Relaxed crystal structures

K3Nb(O2)4 (I-42m), relaxed in r2SCAN:
{"group": "I-42m", "cell": {"a": 6.814, "c": 7.751}, "sites": [["K", "2a", 0, 0, 0], ["K", "4d", 0, 0.5, 0.25], ["Nb", "2b", 0, 0, 0.5], ["O", "8i", 0.14, 0.14, 0.3087], ["O", "8i", 0.2129, 0.2129, 0.4782]]}
